Relaxed structures from a DFT study of the coincidence interface of C54 TiSi2(001) with two sheets of graphene

They can include metastable forms and reference structures, such as a clean host or a free molecule. Learned potentials proposed many of the starting structures, and made any amorphous part.

A slab (C48Si28Ti14), relaxed in r2SCAN+rVV10 with the first 24 atoms held:
90
Lattice="7.103 4.1253 0 -7.1453 4.1253 0 0 0 24.3259" pbc="T T F"
C 0 0 18.335
C -2.382 1.375 18.335
C -0.007 1.375 18.335
C 2.368 1.375 18.335
C -3.573 2.063 18.335
C -1.198 2.063 18.335
C 1.177 2.063 18.335
C 3.552 2.063 18.335
C -5.954 3.438 18.335
C -3.58 3.438 18.335
C -1.205 3.438 18.335
C 1.17 3.438 18.335
C 3.544 3.438 18.335
C 5.919 3.438 18.335
C -4.771 4.125 18.335
C -2.396 4.125 18.335
C -0.021 4.125 18.335
C 2.354 4.125 18.335
C 4.728 4.125 18.335
C -2.403 5.5 18.335
C -0.028 5.5 18.335
C 2.347 5.5 18.335
C -1.219 6.188 18.335
C 1.156 6.188 18.335
Si 4.609 2.687 3.993
Si -4.813 2.818 4.027
Ti -2.387 4.131 4.034
Si -4.783 5.402 3.958
Si -2.403 1.521 4.091
Si -0.039 2.604 4.109
Ti 2.302 4.185 4.051
Ti 7.041 4.155 4.099
Si -0.02 5.709 4.097
Si 2.275 2.727 6.085
Ti 4.656 4.148 6.14
Ti -0.035 4.16 6.139
Si -2.352 5.547 6.112
Si -2.406 2.748 6.228
Ti -4.768 4.15 6.201
Si 2.303 5.598 6.198
Si -0.02 1.411 6.282
Si -0.085 6.889 6.273
Ti 3.525 2.089 8.186
Si 1.26 0.759 8.311
Si -3.555 3.39 8.319
Si 5.778 3.443 8.294
Si 1.225 3.522 8.304
Si -1.308 4.785 8.315
Si 3.457 4.92 8.293
Ti -1.19 2.091 8.494
Ti 1.09 6.224 8.49
Si -0.034 0.034 10.114
Si 3.498 3.488 10.17
Si -3.59 4.833 10.181
Si -0.043 4.158 10.333
Ti -3.598 2.092 10.539
Ti 1.322 2.073 10.578
Ti -1.414 6.242 10.575
Si -1.155 2.073 11.344
Si 1.061 6.244 11.343
Si 2.125 4.143 11.935
Si -2.215 4.173 11.94
Si -4.803 4.117 11.975
Si 4.71 4.194 11.968
Ti -0.025 0.037 12.799
Ti 3.525 2.094 12.98
C -1.224 0.726 14.917
C 1.152 0.724 14.905
C -0.034 1.42 14.904
C -5.974 3.472 14.916
C 5.898 3.474 14.903
C -0.061 6.904 14.9
C 2.344 1.416 14.984
C -0.042 2.795 15.016
C 2.33 2.791 15.031
C 4.706 2.782 14.982
C 3.519 3.48 15.047
C -2.424 5.533 15.036
C -0.052 5.529 15.013
C -2.413 1.417 15.063
C -4.785 2.782 15.062
C -2.417 2.784 15.113
C -3.606 3.465 15.111
C -1.228 3.475 15.085
C 1.134 3.481 15.058
C -3.614 4.844 15.051
C -1.229 4.843 15.063
C 1.133 4.849 15.078
C 3.511 4.859 15.107
C 2.323 5.54 15.107

A slab (C48Si28Ti14), relaxed in r2SCAN+rVV10 with the first 24 atoms held:
90
Lattice="7.103 4.1253 0 -7.1453 4.1253 0 0 0 24.3259" pbc="T T F"
C 0 0 18.335
C -2.382 1.375 18.335
C -0.007 1.375 18.335
C 2.368 1.375 18.335
C -3.573 2.063 18.335
C -1.198 2.063 18.335
C 1.177 2.063 18.335
C 3.552 2.063 18.335
C -5.954 3.438 18.335
C -3.58 3.438 18.335
C -1.205 3.438 18.335
C 1.17 3.438 18.335
C 3.544 3.438 18.335
C 5.919 3.438 18.335
C -4.771 4.125 18.335
C -2.396 4.125 18.335
C -0.021 4.125 18.335
C 2.354 4.125 18.335
C 4.728 4.125 18.335
C -2.403 5.5 18.335
C -0.028 5.5 18.335
C 2.347 5.5 18.335
C -1.219 6.188 18.335
C 1.156 6.188 18.335
Si -3.164 6.152 3.542
Si -0.829 1.804 3.604
Ti -3.143 3.302 3.602
Ti 1.582 3.322 3.588
Si 4.002 4.601 3.553
Si -5.443 4.835 3.6
Si -0.774 4.794 3.642
Si 1.591 5.933 3.643
Ti -0.748 7.429 3.585
Si -0.685 0.577 5.741
Si -3.149 1.877 5.701
Si 1.54 1.926 5.734
Ti -5.496 3.329 5.703
Ti -0.77 3.292 5.72
Si -3.12 4.735 5.676
Si -0.799 6.058 5.746
Ti 3.979 3.312 5.768
Si 1.645 4.687 5.752
Si -4.293 2.626 7.85
Si -2.001 3.997 7.832
Ti -4.326 5.42 7.818
Ti -1.93 1.221 7.867
Si -6.709 3.987 7.932
Si 2.759 3.998 7.917
Ti 0.426 5.38 7.868
Si -1.917 6.748 7.865
Si 0.458 2.655 7.961
Si -4.41 4.059 9.837
Si -1.797 2.654 9.907
Si 3.034 2.641 9.963
Si 5.166 3.887 10.034
Si 0.302 4.173 10.035
Ti -2.009 5.293 10.037
Si 0.159 6.732 10.006
Ti 2.836 5.449 10.085
Ti 0.409 1.248 10.224
Si 1.792 3.46 11.703
Si -5.683 3.436 11.787
Si -3.191 3.457 11.764
Si 4.962 5.355 11.932
Ti -0.676 3.367 12.209
Ti 2.581 5.617 12.975
C 0.007 4.121 14.687
C 0.019 2.743 14.828
C -1.184 4.814 14.809
C 1.204 4.819 14.771
C 1.218 2.057 14.928
C 2.402 2.743 14.942
C 2.395 4.124 14.917
C -1.185 6.195 14.896
C 1.193 6.195 14.908
C -0.004 6.885 14.934
C -1.157 2.065 15.048
C -2.354 4.128 15.035
C -3.558 6.188 15.032
C -2.366 6.878 15.031
C -1.148 0.687 15.126
C -3.53 2.067 15.146
C -4.727 2.755 15.091
C -2.341 2.758 15.13
C -7.11 4.124 15.059
C -4.733 4.134 15.121
C 4.775 4.12 15.123
C -5.92 4.818 15.056
C -3.546 4.817 15.097
C 3.577 4.811 15.081

A periodic cell (C48Si42Ti21), relaxed in r2SCAN+rVV10 with the first 33 atoms held:
111
Lattice="7.103 4.1253 0 -7.1453 4.1253 0 0.7723 -0.3913 22.6461" pbc="T T T"
Ti -0.422 2.901 1.528
Ti 4.321 2.897 1.529
Ti 1.927 7.023 1.522
Si 1.83 1.564 1.577
Si -2.681 4.227 1.577
Si 2.065 4.23 1.576
Si 6.799 4.241 1.567
Si -0.561 5.698 1.573
Si 4.204 5.683 1.57
C 0.373 1.12 20.813
C -0.817 1.809 20.8
C 3.932 1.809 20.841
C -0.826 3.184 20.813
C 3.924 3.184 20.825
C 6.3 3.184 20.766
C -2.015 3.872 20.828
C 0.36 3.873 20.829
C 5.109 3.873 20.783
C 7.485 3.872 20.8
C -2.023 5.246 20.808
C 0.351 5.247 20.814
C 5.1 5.247 20.802
C -0.837 5.934 20.777
C 2.747 1.121 20.872
C 1.558 1.809 20.855
C -3.199 3.184 20.876
C 1.55 3.184 20.859
C -4.39 3.873 20.888
C 2.735 3.872 20.858
C 2.726 5.246 20.875
C 1.536 5.935 20.861
C 3.912 5.934 20.86
C 1.527 7.309 20.86
Ti -3.998 4.961 3.637
Ti 0.751 4.963 3.637
Ti 5.501 4.959 3.648
Si 0.781 2.234 3.684
Si -1.629 3.562 3.684
Si 3.117 3.565 3.686
Si -1.616 6.358 3.685
Si 3.135 6.353 3.678
Si 0.72 7.692 3.677
Ti 0.772 0.835 5.801
Si -1.572 2.214 5.807
Si 3.174 2.216 5.805
Si -4.026 3.579 5.801
Si 0.72 3.582 5.807
Si 5.476 3.578 5.812
Ti -1.623 4.96 5.804
Ti 3.125 4.962 5.806
Si 0.778 6.345 5.807
Si -0.442 1.506 7.927
Ti -2.798 2.894 7.917
Ti 1.95 2.911 7.92
Si -5.15 4.291 7.92
Si -0.403 4.297 7.931
Si 4.348 4.295 7.927
Si -2.844 5.628 7.924
Si 1.902 5.636 7.929
Ti -0.446 7.021 7.94
Si 1.918 1.521 10.017
Ti -0.435 2.894 10.041
Ti 4.329 2.902 10.036
Si -2.753 4.282 10.027
Si 1.96 4.317 10.072
Si 6.692 4.289 10.069
Si -0.447 5.63 10.093
Si 4.273 5.622 10.065
Ti 1.928 7.031 10.055
Si 3.078 3.446 12.135
Si -6.29 3.722 12.147
Ti -3.98 4.987 12.14
Si -1.687 6.274 12.149
Si 0.766 2.258 12.161
Si -3.908 2.38 12.173
Si -1.62 3.507 12.204
Ti 5.479 4.922 12.232
Ti 0.764 4.997 12.282
Si 3.091 4.965 13.977
Si -0.308 6.952 13.99
Si 0.641 3.459 14.249
Ti -1.696 4.882 14.326
Ti 0.797 0.957 14.365
Si -1.57 2.245 14.386
Si 3.207 2.161 14.362
Si -4.116 3.794 14.382
Ti 5.033 3.959 15.358
C 5.113 2.473 17.338
C 0.384 1.105 17.445
C 6.306 3.16 17.364
C -0.832 4.534 17.407
C 6.295 4.539 17.368
C -2.027 5.216 17.381
C -2.011 2.483 17.535
C 0.367 2.476 17.512
C -0.826 3.163 17.49
C 3.919 3.164 17.458
C 3.912 4.54 17.528
C 0.357 5.227 17.476
C 5.098 5.23 17.458
C 0.353 6.597 17.471
C 1.565 0.413 17.566
C 2.749 1.104 17.607
C 2.735 2.473 17.574
C -3.197 3.165 17.634
C 1.55 3.164 17.585
C -3.205 4.537 17.563
C 1.54 4.54 17.591
C 2.721 5.231 17.638
C 1.527 7.285 17.603
C 2.717 6.601 17.678

A slab (C48Si42Ti21), relaxed in r2SCAN+rVV10 with the first 33 atoms held:
111
Lattice="7.103 4.1253 0 -7.1453 4.1253 0 0 0 33.667" pbc="T T F"
C 5.109 3.873 9.945
C -0.837 5.934 9.939
C -0.846 7.309 9.928
C 0.373 1.12 9.974
C -0.817 1.809 9.962
C 1.558 1.809 10.017
C -3.199 3.184 10.037
C -0.826 3.184 9.975
C 1.55 3.184 10.021
C 3.924 3.184 9.987
C -2.015 3.872 9.99
C 0.36 3.873 9.991
C 2.735 3.872 10.02
C -4.398 5.246 10.033
C -2.023 5.246 9.97
C 0.351 5.247 9.975
C 2.726 5.246 10.037
C 5.1 5.247 9.964
C -3.213 5.934 10.003
C 1.536 5.935 10.023
C 3.912 5.934 10.022
C 1.527 7.309 10.021
C 0.339 7.997 9.962
C -4.39 3.873 10.05
Ti 0.351 2.51 13.336
Ti -2.052 6.631 13.337
Ti 2.7 6.632 13.33
Si -1.908 3.836 13.385
Si 2.838 3.839 13.384
Si -4.543 5.298 13.385
Si 0.211 5.307 13.38
Si 4.976 5.291 13.378
Si 0.426 7.975 13.374
C -0.76 0.468 6.674
C -1.949 1.156 6.682
C 0.425 1.156 6.688
C -4.332 2.531 6.709
C -1.958 2.531 6.689
C 0.417 2.531 6.692
C 2.792 2.531 6.701
C -5.522 3.219 6.702
C -3.147 3.219 6.703
C -0.773 3.219 6.685
C 1.602 3.219 6.701
C 3.977 3.219 6.688
C -5.53 4.593 6.701
C -3.156 4.593 6.699
C -0.781 4.593 6.681
C 1.594 4.593 6.7
C 3.969 4.593 6.691
C -4.345 5.282 6.705
C -1.97 5.282 6.682
C 0.404 5.282 6.686
C 2.779 5.282 6.705
C -1.979 6.656 6.674
C 0.396 6.656 6.683
C -0.794 7.344 6.671
Ti -3.225 4.571 15.441
Ti 1.524 4.572 15.447
Si 1.554 1.844 15.492
Si -0.857 3.174 15.493
Si 3.893 3.175 15.493
Ti 6.274 4.569 15.454
Si -0.843 5.966 15.493
Si 3.907 5.964 15.484
Si 1.492 7.302 15.485
Si -0.801 1.823 17.614
Si -3.255 3.189 17.603
Si 1.495 3.193 17.622
Ti -5.601 4.573 17.609
Ti -0.85 4.569 17.616
Ti 3.899 4.571 17.609
Si -3.2 5.951 17.614
Si 1.551 5.956 17.617
Si -0.894 7.313 17.62
Si 0.33 1.123 19.736
Ti -2.029 2.514 19.72
Ti 2.725 2.514 19.737
Si -4.378 3.903 19.719
Si 5.122 3.902 19.728
Si -2.073 5.239 19.737
Si 2.677 5.231 19.729
Ti 0.326 6.628 19.749
Si 0.368 3.903 19.753
Si -4.433 5.225 21.847
Si 5.029 5.234 21.837
Ti 2.685 6.633 21.822
Ti 0.344 2.502 21.873
Si -1.993 3.906 21.86
Si 2.761 3.919 21.898
Si 0.298 5.238 21.911
Ti -2.041 6.633 21.851
Si 0.333 8.024 21.862
Si -3.15 1.994 23.898
Si -5.533 3.262 23.947
Si 1.634 1.876 23.978
Si -0.86 3.129 24.026
Ti -3.194 4.611 24.03
Ti 6.257 4.593 23.988
Si 3.932 3.098 24.051
Ti 1.531 4.581 24.081
Si -0.885 5.994 24.064
Si 3.6 4.748 25.807
Si 0.801 6.305 25.936
Si 1.262 2.999 26.069
Ti -0.964 4.435 26.137
Ti -5.651 4.608 26.127
Si -3.375 3.25 26.246
Si -0.891 1.765 26.295
Ti 5.648 3.293 26.307
Si -3.33 5.64 26.522

A slab (C48Si42Ti21), relaxed in r2SCAN+rVV10 with the first 33 atoms held:
111
Lattice="7.103 4.1253 0 -7.1453 4.1253 0 0 0 33.9508" pbc="T T F"
C 0.373 1.12 13.335
C -0.817 1.809 13.323
C -0.826 3.184 13.335
C 3.924 3.184 13.348
C 5.109 3.873 13.306
C -2.023 5.246 13.331
C 0.351 5.247 13.336
C 5.1 5.247 13.324
C -0.837 5.934 13.3
C -0.846 7.309 13.289
C 0.339 7.997 13.322
C 1.558 1.809 13.378
C -3.199 3.184 13.398
C 1.55 3.184 13.382
C -4.39 3.873 13.411
C -2.015 3.872 13.351
C 0.36 3.873 13.352
C 2.735 3.872 13.38
C -4.398 5.246 13.394
C 2.726 5.246 13.397
C -3.213 5.934 13.364
C 1.536 5.935 13.384
C 3.912 5.934 13.382
C 1.527 7.309 13.382
Ti 0.351 2.51 16.697
Si -1.908 3.836 16.746
Si 2.838 3.839 16.745
Si -4.543 5.298 16.746
Si 0.211 5.307 16.741
Si 4.976 5.291 16.739
Ti -2.052 6.631 16.698
Ti 2.7 6.632 16.691
Si 0.426 7.975 16.735
Si -1.882 1.618 6.584
Si -0.029 2.907 6.56
Si 3.164 4.686 6.611
Si 1.851 6.581 6.703
Si -4.286 4.584 6.937
Si -0.444 6.158 6.924
Ti 0.366 0.418 7.275
Ti -1.892 4.122 7.837
Ti 4.941 3.508 7.974
C 0.417 1.054 9.637
C 6.311 4.466 9.582
C -2.002 2.434 9.705
C 5.104 5.167 9.716
C 0.402 2.433 9.774
C -0.8 3.125 9.763
C -3.187 3.109 9.916
C -5.562 4.488 9.905
C -3.195 4.488 10.026
C -0.806 4.488 10
C 3.938 4.499 10.016
C -2.003 5.174 10.046
C -0.824 7.242 9.976
C 2.745 2.42 10.119
C 1.553 3.109 10.074
C 3.93 3.115 10.091
C -4.39 5.177 10.084
C -2.008 6.561 10.082
C 2.733 6.55 10.108
C 1.546 7.238 10.096
C 1.558 4.487 10.209
C 0.376 5.183 10.177
C 2.743 5.181 10.171
C 0.364 6.555 10.151
Ti -3.225 4.57 18.806
Ti 1.524 4.572 18.806
Ti 6.274 4.571 18.815
Si 3.911 5.964 18.844
Si 1.491 7.304 18.844
Si 1.554 1.841 18.851
Si -0.859 3.175 18.852
Si 3.89 3.176 18.851
Si -0.841 5.966 18.851
Si -0.803 1.827 20.974
Si -3.253 3.189 20.969
Si 1.498 3.192 20.971
Ti -5.601 4.57 20.973
Ti -0.851 4.571 20.974
Ti 3.899 4.572 20.973
Si -3.199 5.95 20.971
Si 1.551 5.953 20.969
Si -0.899 7.315 20.974
Si 0.321 1.126 23.091
Ti -2.028 2.51 23.084
Ti 2.722 2.509 23.083
Si -4.375 3.892 23.088
Si 0.374 3.892 23.09
Si 5.123 3.892 23.09
Si -2.075 5.252 23.09
Si 2.674 5.252 23.088
Ti 0.327 6.634 23.084
Si -6.756 3.902 25.213
Si -2.007 3.902 25.212
Si 2.742 3.903 25.211
Si -4.443 5.242 25.211
Si 0.306 5.242 25.212
Si 5.055 5.242 25.213
Ti 2.701 6.635 25.249
Ti 0.348 2.509 25.251
Ti -2.048 6.635 25.251
Si -3.109 1.795 27.346
Si 1.643 1.792 27.345
Si -0.948 3.227 27.346
Si 3.802 3.228 27.345
Ti -3.224 4.573 27.339
Ti 1.525 4.572 27.339
Ti 6.274 4.573 27.339
Si -0.752 5.918 27.346
Si 1.409 7.35 27.346

A slab (C48Si42Ti21), relaxed in r2SCAN+rVV10 with the first 33 atoms held:
111
Lattice="7.103 4.1253 0 -7.1453 4.1253 0 0 0 32.6088" pbc="T T F"
C 5.109 3.873 9.945
C -0.837 5.934 9.939
C -0.846 7.309 9.928
C 0.373 1.12 9.974
C -0.817 1.809 9.962
C 1.558 1.809 10.017
C -3.199 3.184 10.037
C -0.826 3.184 9.975
C 1.55 3.184 10.021
C 3.924 3.184 9.987
C -2.015 3.872 9.99
C 0.36 3.873 9.991
C 2.735 3.872 10.02
C -4.398 5.246 10.033
C -2.023 5.246 9.97
C 0.351 5.247 9.975
C 2.726 5.246 10.037
C 5.1 5.247 9.964
C -3.213 5.934 10.003
C 1.536 5.935 10.023
C 3.912 5.934 10.022
C 1.527 7.309 10.021
C 0.339 7.997 9.962
C -4.39 3.873 10.05
Ti 0.351 2.51 13.336
Ti -2.052 6.631 13.337
Ti 2.7 6.632 13.33
Si -1.908 3.836 13.385
Si 2.838 3.839 13.384
Si -4.543 5.298 13.385
Si 0.211 5.307 13.38
Si 4.976 5.291 13.378
Si 0.426 7.975 13.374
C 0.363 1.067 6.686
C -2.02 2.442 6.689
C 0.355 2.442 6.69
C 2.73 2.442 6.702
C -3.209 3.13 6.704
C -0.835 3.13 6.685
C 1.54 3.13 6.7
C 3.915 3.13 6.69
C -5.592 4.504 6.699
C -3.217 4.504 6.702
C -0.843 4.504 6.681
C 1.532 4.504 6.698
C 3.907 4.504 6.692
C 6.281 4.504 6.672
C -4.407 5.192 6.706
C -2.032 5.192 6.684
C 0.342 5.192 6.685
C 2.717 5.192 6.704
C 5.092 5.192 6.681
C -2.041 6.567 6.677
C 0.334 6.567 6.681
C 2.709 6.567 6.708
C -0.856 7.255 6.67
C 1.519 7.255 6.699
Ti -3.228 4.565 15.446
Ti 1.522 4.568 15.446
Si 1.552 1.839 15.494
Si -0.861 3.168 15.494
Si 3.888 3.17 15.493
Ti 6.271 4.566 15.455
Si -0.843 5.964 15.493
Si 3.908 5.962 15.487
Si 1.488 7.297 15.487
Si -0.805 1.822 17.618
Si -3.257 3.184 17.613
Si 1.493 3.187 17.615
Ti -5.604 4.565 17.615
Ti -0.854 4.566 17.615
Ti 3.896 4.567 17.614
Si -3.201 5.945 17.615
Si 1.55 5.948 17.613
Si -0.903 7.31 17.617
Si 0.323 1.11 19.736
Ti -2.032 2.502 19.735
Ti 2.717 2.502 19.734
Si -4.386 3.893 19.735
Si 0.363 3.893 19.736
Si 5.112 3.894 19.736
Si -2.073 5.236 19.736
Si 2.676 5.236 19.735
Ti 0.322 6.627 19.735
Ti 0.343 2.502 21.856
Si -2.014 3.904 21.856
Si 2.736 3.904 21.856
Si -4.445 5.225 21.856
Si 0.305 5.225 21.856
Si 5.054 5.224 21.857
Ti -2.053 6.627 21.856
Ti 2.696 6.627 21.856
Si 0.339 8.029 21.857
Si 1.565 1.826 23.983
Si -0.879 3.177 23.982
Si 3.871 3.175 23.983
Ti -3.23 4.564 24.019
Ti 1.521 4.564 24.02
Ti 6.269 4.564 24.022
Si -0.831 5.951 23.982
Si 3.918 5.952 23.983
Si 1.475 7.302 23.983
Si -0.814 1.918 26.115
Si -3.248 3.091 26.116
Si 1.503 3.089 26.116
Ti -5.605 4.564 26.119
Ti -0.855 4.564 26.119
Ti 3.896 4.564 26.117
Si -3.212 6.037 26.117
Si 1.539 6.039 26.116
Si -0.894 7.21 26.115
